Relaxed structures: amorphous SiO2/HfO2 with an oxide layer of 75% Dy and 25% V

Each slab has the added oxide between SiO2 below and HfO2 above. Learned potentials melted, quenched and relaxed it. DFT then relaxed only its middle, for up to 12 steps.

A slab (Dy6Hf24O110Si24V2), relaxed in r2SCAN:
166
Lattice="10.5 0 0 0 10.5 0 0 0 29" pbc="T T F"
O 3.696 0.195 5.053
O 1.957 2.213 5.091
O 0.95 10.071 5.14
O 6.264 9.827 5.253
O 7.103 7.134 5.427
O 8.821 9.131 5.436
Si 2.177 0.62 5.513
O 6.562 4.452 5.521
O 9.173 5.46 5.517
O 1.336 4.87 5.607
O 0.394 7.495 5.768
Si 5.102 0.3 5.91
O 3.919 3.954 5.866
Si 7.304 8.705 5.881
Si 10.387 9.056 5.924
O 5.554 1.892 6.029
Si 2.313 3.588 5.957
Si 7.601 5.665 5.964
Si 0.138 5.901 6.118
Si 5.445 3.518 6.324
O 2.238 0.575 7.122
O 4.855 10.169 7.394
O 2.057 3.175 7.505
O 6.982 8.707 7.495
O 10.259 9.547 7.467
O 7.612 5.646 7.586
O 0.058 5.784 7.732
O 5.776 3.847 7.913
Si 1.889 1.726 8.189
O 4.657 7.613 8.299
Si 5.565 8.991 8.259
O 0.335 1.472 8.585
Si 6.919 4.729 8.717
Si 10.296 10.442 8.795
O 2.971 1.647 9.345
Si 0.281 5.68 9.392
O 6.803 1.451 9.471
O 7.797 3.729 9.537
O 8.925 0.016 9.609
Si 4.81 6.617 9.639
O 1.389 4.513 9.728
O 3.65 5.523 9.747
O 6.217 5.811 9.675
O 5.67 9.56 9.755
O 1.005 9.883 9.771
O 0.561 7.051 10.147
Si 5.869 0.499 10.396
Si 8.133 1.139 10.421
O 9.634 5.062 10.467
Si 2.588 4.827 10.767
Si 3.146 1.768 10.916
Si 8.621 3.913 10.909
O 4.864 7.449 11.02
O 9.006 2.316 11.101
O 4.622 1.125 11.153
O 3.197 3.343 11.344
Si 1.329 9.944 11.372
O 7.119 0.385 11.536
O 2.015 0.919 11.688
O 2.481 8.834 11.91
O 2.253 5.611 12.121
O 7.805 4.415 12.207
O 0.062 9.429 12.166
Dy 0.595 7.295 12.309
Si 5.291 6.972 12.5
O 5.291 5.324 12.553
O 6.751 7.565 12.863
O 5.731 2.849 13
Si 6.467 4.267 13.115
Si 3.339 8.908 13.368
O 4.419 10.081 13.365
O 1.439 3.244 13.499
O 4.149 7.483 13.51
Dy 6.177 0.688 13.584
Dy 3.562 3.831 13.718
O 9.31 7.407 13.788
Si 7.808 8.074 13.998
O 7.842 9.69 14.133
O 9.276 2.755 14.362
O 2.296 9.053 14.562
V 0.371 2.83 14.726
O 6.511 4.698 14.65
O 3.965 2.148 15.1
O 0.624 1.173 15.205
O 7.02 1.351 15.498
O 3.279 5.178 15.521
O 0.863 6.373 15.525
O 7.463 7.426 15.472
Dy 2.609 0.351 15.783
Dy 9.088 0.44 15.751
Hf 9.447 7.029 15.978
O 0.831 3.864 16.13
O 4.661 10.357 16.443
Hf 5.422 1.735 16.501
Hf 6.731 5.287 16.532
O 8.673 5.291 16.473
V 2.006 5.542 16.5
O 9.997 9.04 16.576
O 5.779 3.629 17.271
O 5.505 6.587 17.409
O 9.715 1.64 17.633
O 2.438 6.958 17.638
O 2.359 1.734 17.749
Dy 4.26 8.57 17.656
O 2.254 9.617 17.667
O 9.79 7.011 17.994
Hf 0.748 3.016 18.058
O 2.156 4.588 18.1
Hf 0.682 8.527 18.277
O 6.059 1.353 18.369
O 6.087 8.65 18.776
O 7.308 5.063 18.916
O 10.184 4.269 19.13
Hf 5.915 3.29 19.322
Hf 2.419 0.617 19.402
Hf 6.019 6.663 19.411
Hf 9.341 1.017 19.547
Hf 9.209 5.88 19.503
O 0.511 10.084 19.486
O 4.085 10.068 19.495
O 8.083 10.113 19.517
O 4.621 4.952 19.573
Hf 2.791 5.925 19.551
Hf 6.096 10.393 19.712
O 0.851 2.081 19.944
O 0.953 7.177 19.915
O 4.097 7.412 19.915
O 7.755 2.362 20.038
O 4.329 2.274 20.054
O 7.825 7.292 20.098
O 2.528 0.912 21.628
O 6.032 0.913 21.628
O 9.531 0.912 21.629
O 2.535 6.163 21.628
O 6.037 6.163 21.624
O 9.533 6.162 21.627
O 2.536 3.44 21.828
O 6.038 3.441 21.825
O 9.536 3.44 21.826
O 2.535 8.691 21.822
O 6.034 8.69 21.819
O 9.535 8.69 21.822
Hf 0.784 2.328 22.113
Hf 4.288 2.33 22.112
Hf 7.785 2.328 22.114
Hf 0.785 7.579 22.109
Hf 4.284 7.579 22.108
Hf 7.785 7.578 22.107
Hf 2.536 4.914 23.214
Hf 6.038 4.918 23.212
Hf 9.535 4.914 23.214
Hf 2.534 10.166 23.212
Hf 6.033 10.163 23.211
Hf 9.533 10.165 23.212
O 0.782 0.96 23.586
O 4.282 0.961 23.584
O 7.783 0.961 23.589
O 0.785 3.768 23.642
O 4.289 3.77 23.639
O 7.786 3.771 23.639
O 0.786 6.21 23.582
O 4.288 6.211 23.581
O 7.785 6.214 23.585
O 0.784 9.019 23.634
O 4.285 9.019 23.635
O 7.782 9.02 23.631

A slab (Dy6Hf24O110Si24V2), relaxed in r2SCAN:
166
Lattice="10.5 0 0 0 10.5 0 0 0 29" pbc="T T F"
O 8.274 3.358 5.096
O 6.327 1.685 5.177
O 5.627 4.313 5.411
O 10.084 5.055 5.505
O 4.597 10.316 5.537
O 1.891 0.118 5.636
Si 6.782 3.162 5.668
O 0.167 2.249 5.81
O 9.786 10.264 5.937
Si 9.652 3.538 5.952
O 1.067 7.062 5.958
O 9.02 7.674 5.977
O 7.184 9.766 6.04
Si 5.993 0.391 6.105
O 3.271 8.268 6.177
Si 0.534 0.724 6.34
O 3.303 5.57 6.253
Si 10.114 6.482 6.315
Si 3.222 9.884 6.258
Si 8.67 9.215 6.468
Si 4.653 4.762 6.677
Si 2.508 6.942 6.67
O 6.888 3.154 7.296
O 4.352 3.371 7.513
O 9.363 3.619 7.535
O 5.704 0.952 7.629
O 5.41 5.811 7.643
O 3.261 10.345 7.809
O 9.987 6.098 7.907
O 0.81 0.624 7.969
Si 5.638 2.513 8.102
O 8.748 9.251 8.089
O 2.224 7.022 8.262
Si 9.175 4.836 8.574
O 6.569 7.898 8.587
O 7.698 5.417 8.838
Si 6.348 6.304 8.843
Si 2.168 0.381 8.859
Si 7.749 8.8 9.249
O 2.72 1.847 9.481
O 3.26 4.814 9.485
O 5.234 2.808 9.651
Si 2.626 6.312 9.692
O 7.111 10.182 9.728
Si 3.663 3.246 9.987
O 9.592 4.179 10.001
O 1.917 9.968 10.151
O 3.413 7.652 10.347
O 5.735 6.17 10.378
O 8.525 7.964 10.385
O 8.124 1.937 10.544
O 1.466 6.108 10.837
Si 7.447 0.56 11.043
Si 9.303 2.96 11.091
Si 2.77 8.93 11.098
O 0.159 2.097 11.261
O 3.331 3.167 11.537
O 5.94 0.738 11.667
O 5.651 8.483 11.711
Dy 2.046 1.531 11.817
Si 5.741 6.839 11.877
O 3.661 10.016 11.931
O 1.64 8.419 12.12
O 8.272 10.11 12.062
Si 1.186 6.85 12.244
Hf 8.509 8.12 12.357
Si 5.291 9.939 12.386
O 8.769 3.491 12.514
O 7.139 6.722 12.671
O 10.169 6.91 12.726
O 4.502 6.204 12.762
O 0.865 3.766 13.516
O 2.01 6.401 13.612
O 5.612 9.983 13.915
O 2.231 1.58 14.05
Si 3.564 5.928 14.07
O 9.158 8.756 14.236
Dy 9.302 3.128 14.477
O 3.31 4.362 14.52
V 1.944 3.215 14.606
O 9.24 0.999 14.836
O 9.303 5.467 15.092
Dy 0.098 7.28 15.106
Si 9.187 9.986 15.341
O 4.053 6.708 15.375
O 3.724 9.462 15.823
Dy 5.628 0.028 15.961
Dy 2.16 0.384 16.023
O 0.895 2.969 15.973
O 0.186 9.551 16.009
O 4.014 1.722 16.205
O 7.827 9.67 16.221
O 7.817 3.724 16.26
V 8.41 5.337 16.548
O 1.67 7.276 16.677
O 7.076 6.341 16.932
Hf 3.57 7.836 16.956
O 9.443 7.248 17.099
O 6.091 1.323 17.793
O 5.724 9.035 17.805
O 2.052 1.491 17.904
Hf 4.058 2.693 17.916
O 9.5 4.649 17.856
Hf 7.7 8.344 17.927
O 9.296 1.945 18.022
O 5.688 3.905 18.021
O 2.395 4.053 18.004
O 2.296 9.374 17.968
Hf 0.514 8.352 18.128
Hf 7.423 2.794 18.328
Hf 0.6 2.888 18.303
O 9.352 9.511 18.278
O 3.828 6.634 18.657
O 0.648 6.717 19.341
Dy 5.803 5.602 19.378
O 7.815 6.848 19.383
Hf 5.761 0.052 19.477
O 4.096 1.438 19.468
Hf 2.425 5.408 19.484
Hf 2.362 0.196 19.558
Hf 9.293 0.49 19.61
Hf 9.38 5.665 19.617
O 0.571 1.506 19.826
O 7.499 1.461 19.852
O 0.566 4.197 19.938
O 7.708 4.208 19.869
O 7.456 9.411 19.869
O 0.665 9.424 19.988
O 4.069 9.491 20.045
O 4.026 4.32 20.052
O 2.33 0.1 21.635
O 5.831 0.104 21.637
O 9.321 0.104 21.637
O 2.33 5.351 21.64
O 5.831 5.355 21.642
O 9.322 5.356 21.642
O 2.333 2.825 21.831
O 5.835 2.827 21.837
O 9.333 2.828 21.834
O 2.332 8.074 21.833
O 5.833 8.076 21.837
O 9.331 8.077 21.835
Hf 0.583 3.94 22.123
Hf 4.083 3.94 22.122
Hf 7.582 3.945 22.125
Hf 0.583 9.188 22.119
Hf 4.084 9.189 22.12
Hf 7.582 9.194 22.123
Hf 2.333 1.353 23.218
Hf 5.834 1.354 23.222
Hf 9.332 1.355 23.221
Hf 2.333 6.603 23.223
Hf 5.833 6.604 23.227
Hf 9.331 6.606 23.226
O 0.58 0.059 23.588
O 4.082 0.058 23.591
O 7.581 0.06 23.598
O 0.584 2.5 23.648
O 4.082 2.499 23.648
O 7.584 2.502 23.649
O 0.581 5.31 23.594
O 4.083 5.309 23.596
O 7.58 5.311 23.604
O 0.583 7.752 23.648
O 4.082 7.752 23.65
O 7.584 7.753 23.651

A slab (Dy6Hf24O110Si24V2), relaxed in r2SCAN:
166
Lattice="10.5 0 0 0 10.5 0 0 0 30" pbc="T T F"
O 10.432 10.447 5.297
O 2.629 0.649 5.398
O 0.204 5.222 5.395
O 7.85 9.579 5.421
O 2.8 4.302 5.515
O 0.784 2.546 5.576
O 5.471 4.987 5.627
O 8.093 5.905 5.586
O 9.876 7.841 5.749
O 6.049 7.687 5.78
O 5.212 10.276 5.794
Si 1.084 0.961 5.879
Si 1.238 4.073 5.976
Si 9.383 9.387 5.99
O 4.524 2.376 6.111
Si 6.55 6.152 6.093
Si 9.622 6.257 6.096
Si 4.257 4.004 6.21
Si 6.425 9.243 6.178
Si 4.026 0.804 6.267
O 1.032 0.646 7.467
O 1.184 4.244 7.588
O 9.28 9.691 7.596
O 6.723 6.075 7.688
O 9.85 6.064 7.714
O 3.598 0.367 7.8
O 4.113 4.438 7.768
O 6.734 9.429 7.78
Si 8.024 10.09 8.544
Si 2.177 0.593 8.589
O 7.815 1.216 8.634
Si 0.467 5.274 8.608
O 5.628 2.714 8.914
O 2.099 2.096 9.208
Si 4.736 4.036 9.194
O 7.787 4.029 9.206
Si 7.065 5.518 9.162
Si 7.128 2.478 9.462
O 1.591 6.071 9.455
O 10.344 4.215 9.681
O 5.619 5.236 9.838
O 2.156 10.086 9.849
O 7.769 6.718 10.033
O 7.997 9.428 10.009
O 3.676 3.807 10.38
Si 2.621 2.634 10.623
O 3.271 7.415 10.799
Si 7.4 8.118 10.822
O 6.915 2.232 11.016
Si 1.924 6.505 11.025
Si 10.433 3.551 11.152
O 5.817 8.181 11.157
O 3.275 1.424 11.447
Si 2.528 10.461 11.426
O 9.571 2.219 11.47
O 0.515 7.147 11.495
O 1.462 3.22 11.564
Si 4.323 8.109 11.792
O 3.736 9.584 12.048
O 9.723 4.671 12.102
O 8.328 8.31 12.127
O 2.394 5.532 12.237
O 1.16 10.476 12.223
Dy 7.899 3.398 12.436
Dy 9.604 10.395 12.553
Hf 9.518 6.687 12.735
O 7.54 5.839 12.893
O 4.364 7.425 13.299
O 7.968 1.371 13.573
Dy 3.349 4.444 13.737
O 10.217 8.436 13.653
O 5.464 4.723 14.047
Si 6.877 5.463 14.344
O 2.147 8.361 14.548
O 10.44 3.202 14.609
O 9.916 5.911 14.575
O 10.206 0.117 14.712
O 7.952 4.151 14.669
Si 3.487 7.498 14.662
O 5.48 1.809 14.764
V 7.128 1.25 15.012
O 2.858 2.356 14.968
Si 9.554 4.429 15.08
V 0.517 8.991 15.079
O 3.125 6.015 15.29
O 6.996 10.085 15.432
O 7.104 6.496 15.556
Dy 0.798 1.622 15.792
Si 4.18 1.87 15.765
O 4.391 8.07 15.925
O 10.243 8.057 16.19
O 7.815 2.138 16.267
O 1.53 10.111 16.371
O 4.094 0.362 16.451
O 9.565 4.506 16.735
Hf 5.615 9.456 16.761
O 4.4 2.929 16.972
Dy 8.615 6.759 17.157
Dy 3.313 6.613 17.533
O 9.534 1.227 17.893
Hf 8.452 3.238 17.898
O 6.981 8.405 17.937
O 6.428 0.56 17.975
O 1.671 1.627 17.968
Hf 2.642 10.132 18
O 7.423 4.968 18.126
O 1.917 8.176 18.085
O 2.243 4.717 18.174
O 4.404 8.901 18.444
Hf 3.184 2.933 18.556
O 9.455 8.705 18.571
Hf 8.3 10.266 18.643
O 10.118 6.301 18.941
O 4.949 6.23 18.995
O 3.868 1 19.146
O 9.917 3.346 19.33
O 7.162 2.818 19.495
Hf 0.577 8.08 19.519
Hf 0.269 1.451 19.628
Hf 0.78 4.876 19.603
Hf 5.856 7.983 19.599
Hf 5.71 1.404 19.707
Hf 6.213 4.773 19.704
O 4.713 3.343 19.794
O 1.472 10.095 19.871
O 1.808 2.974 20.189
O 1.874 6.556 20.162
O 6.705 10.017 20.172
O 9.175 0.393 20.272
O 7.224 6.589 20.305
O 5.718 8.304 21.632
O 0.603 4.855 21.735
O 0.617 1.286 21.841
O 5.849 4.958 21.771
O 0.539 8.269 21.764
O 5.911 1.368 21.939
O 3.177 4.871 21.941
O 3.099 8.333 21.882
O 3.116 1.215 22.027
Hf 2.276 3.079 22.169
O 8.371 4.572 22.231
Hf 2.07 6.534 22.188
Hf 7.103 10.028 22.175
Hf 1.988 10.03 22.252
Hf 7.312 6.398 22.358
O 8.347 8.424 22.402
O 8.422 0.94 22.827
Hf 7.224 2.877 23.317
Hf 4.586 8.306 23.296
Hf 9.95 4.757 23.415
Hf 4.638 1.12 23.549
Hf 10.183 1.42 23.548
Hf 4.706 5.007 23.45
Hf 10.008 8.099 23.453
O 3.863 3.084 23.619
O 0.947 3.083 23.695
O 5.935 6.836 23.733
O 5.882 9.843 23.745
O 0.756 6.509 23.757
O 3.443 6.624 23.786
O 8.816 6.449 23.876
O 0.355 9.994 23.901
O 3.332 9.966 23.858
O 6.395 4.362 24.237
O 9.034 3.029 24.257
O 6.164 1.81 24.557

A slab (Dy6Hf24O110Si24V2), relaxed in r2SCAN:
166
Lattice="10.5 0 0 0 10.5 0 0 0 29" pbc="T T F"
O 8.019 7.15 5.086
O 6.321 9.27 5.191
O 5.318 6.712 5.338
O 8.17 0.663 5.541
O 4.869 4.063 5.479
O 5.598 1.404 5.713
O 0.346 6.641 5.733
Si 6.573 7.713 5.664
O 3.066 2.214 5.891
Si 6.651 0.181 5.978
O 2.818 5.676 5.984
O 0.367 1.914 6.129
Si 4.449 5.534 6.078
Si 9.285 6.987 6.124
Si 4.62 2.615 6.211
O 8.524 3.012 6.31
Si 9.27 1.555 6.406
O 1.88 10.378 6.456
Si 1.857 1.486 6.688
Si 1.638 6.504 6.735
O 9.398 8.479 6.777
O 8.886 5.684 7.007
O 2.342 7.92 7.055
O 6.735 7.722 7.284
Si 8.494 4.187 7.423
O 6.513 10.289 7.576
O 9.37 0.597 7.73
O 4.791 5.529 7.674
Si 1.972 9.331 7.69
O 4.869 2.918 7.812
Si 9.541 9.507 8.033
O 7.057 4.287 8.123
O 1.124 5.967 8.201
O 2.27 1.735 8.276
Si 6.81 8.898 8.394
O 9.59 3.572 8.451
Si 5.484 4.293 8.468
O 0.569 9.319 8.526
O 3.149 9.835 8.682
O 8.341 8.992 8.991
Si 3.158 0.813 9.333
O 5.808 8.957 9.639
O 4.719 0.954 9.699
Si 1.134 5.968 9.827
Si 9.805 3.598 10.018
O 5.298 4.288 10.072
O 0.312 2.395 10.281
O 2.536 5.26 10.301
O 10.454 5.022 10.358
Si 5.679 10.377 10.473
O 2.382 0.931 10.754
O 0.928 7.281 10.798
O 8.501 3.463 10.943
O 7.046 0.53 10.96
Si 1.353 1.953 11.397
Si 5.429 3.997 11.662
Si 2.628 4.761 11.84
O 4.997 9.999 11.903
O 2.087 3.265 11.988
O 5.369 2.52 12.202
O 6.715 4.735 12.349
Si 8.203 4.064 12.414
O 4.163 4.799 12.383
Si 1.33 7.365 12.401
O 2.417 8.523 12.531
O 0.493 1.272 12.583
O 1.922 5.87 12.774
O 9.184 5.189 12.921
Dy 6.53 0.975 12.96
O 5.339 7.369 13.145
Hf 4.199 8.835 13.324
O 8.123 2.694 13.401
O 8.343 8.894 13.526
O 0.313 7.6 13.666
Si 0.781 1.397 14.143
O 2.413 1.585 14.294
O 4.796 0.153 14.409
Dy 4.585 5.931 14.527
Dy 8.91 6.557 14.481
O 0.091 0.067 14.827
O 0.121 2.683 14.846
V 8.938 9.7 14.796
O 3.398 7.685 14.94
O 7.796 0.405 15.152
Si 3.585 0.868 15.191
V 7.973 2.958 15.268
O 8.103 4.543 15.26
O 6.36 2.639 15.452
O 2.81 4.854 15.514
Dy 1.507 8.423 15.573
O 6.396 6.398 15.797
Hf 1.167 4.066 15.947
O 10.354 5.65 15.928
O 9.254 8.463 15.935
O 2.713 10.215 15.941
O 4.053 1.777 16.469
O 8.506 2.504 16.946
Dy 6.352 1.035 17.068
O 1.283 2.321 17.423
O 1.352 7.368 17.591
Hf 6.24 6.158 17.681
Dy 9.932 0.946 17.78
O 4.631 4.841 17.794
O 4.534 7.387 17.768
O 1.144 10.038 17.757
O 8.066 10.334 17.791
Hf 2.867 0.721 17.899
O 1.272 4.836 17.881
O 8.18 5.274 17.89
O 4.703 10.234 17.881
Hf 10.057 6.095 17.954
Hf 2.986 6.213 18.232
O 6.406 2.507 18.76
O 6.7 7.736 18.907
O 9.747 7.744 19.037
O 3.089 2.341 19.237
Hf 8.138 3.675 19.164
O 9.858 2.49 19.321
Hf 1.226 3.404 19.319
Hf 4.761 3.557 19.33
Hf 1.129 8.77 19.297
Hf 4.772 8.827 19.258
Hf 8.128 9.094 19.316
O 2.875 7.603 19.639
O 10.027 4.948 19.697
O 2.877 10.124 19.701
O 2.937 4.85 19.793
O 6.425 4.858 19.778
O 9.97 10.171 19.775
O 6.389 10.073 19.869
O 1.185 3.72 21.413
O 4.68 3.721 21.415
O 8.19 3.724 21.415
O 1.18 8.971 21.407
O 4.69 8.972 21.409
O 8.185 8.973 21.408
O 1.189 0.999 21.596
O 4.683 1 21.601
O 8.186 0.999 21.601
O 1.186 6.245 21.605
O 4.685 6.247 21.603
O 8.183 6.248 21.604
Hf 2.935 5.128 21.898
Hf 6.434 5.132 21.895
Hf 9.934 5.129 21.898
Hf 2.935 10.382 21.887
Hf 6.435 10.382 21.889
Hf 9.937 10.38 21.888
Hf 1.188 2.464 22.994
Hf 4.684 2.465 22.996
Hf 8.188 2.465 22.994
Hf 1.185 7.715 22.992
Hf 4.686 7.716 22.992
Hf 8.185 7.719 22.993
O 2.935 1.312 23.421
O 6.435 1.318 23.417
O 9.939 1.315 23.414
O 2.931 3.755 23.371
O 6.435 3.758 23.366
O 9.94 3.757 23.372
O 2.937 6.565 23.424
O 6.434 6.568 23.421
O 9.933 6.567 23.421
O 2.933 9.006 23.355
O 6.437 9.011 23.364
O 9.934 9.009 23.363

A slab (Dy6Hf24O110Si24V2), relaxed in r2SCAN:
166
Lattice="10.5 0 0 0 10.5 0 0 0 30" pbc="T T F"
O 5.676 0.878 5.412
O 5.989 3.707 5.544
O 4.788 8.552 5.628
O 7.83 5.786 5.819
O 5.156 6.067 6.174
Si 5.198 10.013 6.231
Si 5.959 2.256 6.294
Si 6.423 5.077 6.32
O -0.001 6.681 6.266
O 2.629 6.923 6.306
Si 4.192 7.309 6.534
O 2.158 2.069 6.688
O 1.403 4.589 6.683
Si 8.938 6.659 6.674
O 8.448 8.192 6.667
O 8.978 0.225 6.902
O 7.445 2.252 6.917
O 3.774 10.405 6.9
Si 1.363 6.176 7.006
O 10.113 2.678 7.21
O 6.44 9.789 7.252
O 4.737 2.256 7.394
Si 1.163 3.161 7.37
Si 3.377 1.341 7.484
Si 8.837 1.728 7.514
Si 8.029 9.513 7.46
O 6.666 4.734 7.914
O 4.245 7.67 8.131
O 8.926 6.031 8.185
O 1.363 6.406 8.634
O 6.693 7.176 8.755
O 1.645 3.34 8.925
Si 7.486 5.762 8.868
O 2.813 1.052 8.981
O 8.643 1.626 9.122
O 8.263 9.516 9.07
Si 5.213 7.354 9.372
Si 1.899 2.024 9.879
Si 8.229 0.32 10.006
Si 0.991 6.63 10.195
O 5.315 8.762 10.215
O 0.591 1.139 10.33
O 7.644 5.327 10.406
O 4.809 6.229 10.404
O 0.101 7.994 10.435
O 6.713 0.547 10.528
O 0.21 5.355 10.813
O 2.366 6.817 10.992
Si 5.565 10.067 11.077
O 9.093 10.217 11.244
O 4.189 0.416 11.376
O 2.136 2.464 11.468
Si 9.578 8.652 11.505
Si 3.704 6.139 11.617
O 8.241 7.659 11.609
O 10.014 2.995 11.845
Si 7.83 6.063 11.847
Si 0.576 1.774 11.864
O 3.72 4.614 12.004
Si 10.407 4.551 12.212
O 9.005 5.266 12.716
O 5.769 9.791 12.741
O 6.667 6.066 12.921
O 3.977 7.09 12.917
Si 4.309 0.102 12.985
O 10.015 8.724 13.036
O 0.759 0.947 13.19
O 1.076 4.541 13.277
Dy 2.908 3.434 13.442
O 3.145 9.575 13.446
O 4.242 1.419 13.876
Si 3.419 8.049 14.061
Dy 7.974 8.312 14.182
O 5.129 3.745 14.339
Dy 7.287 4.654 14.609
Dy 0.774 9.723 14.596
O 8.974 3.112 14.77
O 1.984 7.839 14.775
V 5.225 2.257 15.3
O 4.478 8.177 15.279
O 6.607 1.366 15.454
O 7.479 6.655 15.474
O 9.643 8.414 15.602
O 1.005 2.76 15.839
O 6.978 9.198 15.872
V 9.84 3.262 16.178
O 3.993 1.929 16.42
O 6.387 3.766 16.52
O 9.524 4.966 16.488
O 1.908 10.44 16.467
Hf 5.932 7.643 16.647
Dy 2.598 8.315 16.923
Hf 9.259 7.022 17.066
O 9.017 2.091 17.25
O 4.138 6.563 17.295
Hf 2.134 1.889 17.365
O 0.774 7.082 17.469
Dy 7.461 0.007 17.564
O 7.299 6.622 17.885
Si 6.71 3.445 18.049
O 5.628 8.967 18.109
O 3.165 3.5 18.268
O 8.82 8.796 18.276
O 6.362 1.883 18.396
O 0.662 3.014 18.446
O 8.105 4.017 18.741
Hf 4.06 5.35 18.8
O 2.127 8.586 18.987
O 5.792 4.319 19.079
O 2.137 1.117 19.343
O 9.481 6.318 19.268
Hf 9.417 2.516 19.445
Hf 0.881 6.91 19.447
O 9.464 0.582 19.521
Hf 7.368 5.881 19.643
O 5.429 6.617 19.736
O 2.265 5.438 19.794
O 7.003 10.284 20.021
Hf 2.126 3.209 20.084
O 4.425 10.496 20.146
Hf 5.577 8.691 20.155
Hf 8.941 9.327 20.227
Hf 5.763 1.566 20.357
Hf 2.54 9.863 20.413
O 7.47 7.795 20.719
O 0.277 8.37 20.747
O 7.48 2.462 20.804
O 3.984 2.661 20.785
O 0.308 2.837 20.862
O 3.752 8.226 20.888
O 2.131 4.123 22.448
O 5.629 4.126 22.447
O 9.122 4.127 22.448
O 2.13 9.373 22.448
O 5.63 9.377 22.449
O 9.123 9.378 22.45
O 2.135 1.597 22.64
O 5.635 1.6 22.645
O 9.134 1.602 22.645
O 2.136 6.848 22.641
O 5.636 6.851 22.646
O 9.133 6.852 22.645
Hf 0.385 2.714 22.932
Hf 3.885 2.715 22.932
Hf 7.383 2.717 22.935
Hf 0.385 7.964 22.933
Hf 3.886 7.964 22.933
Hf 7.383 7.967 22.937
Hf 2.135 0.128 24.032
Hf 5.635 0.129 24.035
Hf 9.134 0.131 24.035
Hf 2.135 5.377 24.03
Hf 5.635 5.377 24.034
Hf 9.134 5.38 24.033
O 0.381 4.085 24.4
O 3.884 4.084 24.404
O 7.38 4.087 24.407
O 0.381 9.335 24.402
O 3.885 9.335 24.405
O 7.38 9.338 24.409
O 0.387 1.276 24.459
O 3.883 1.276 24.459
O 7.386 1.279 24.461
O 0.387 6.525 24.458
O 3.884 6.526 24.459
O 7.386 6.529 24.461
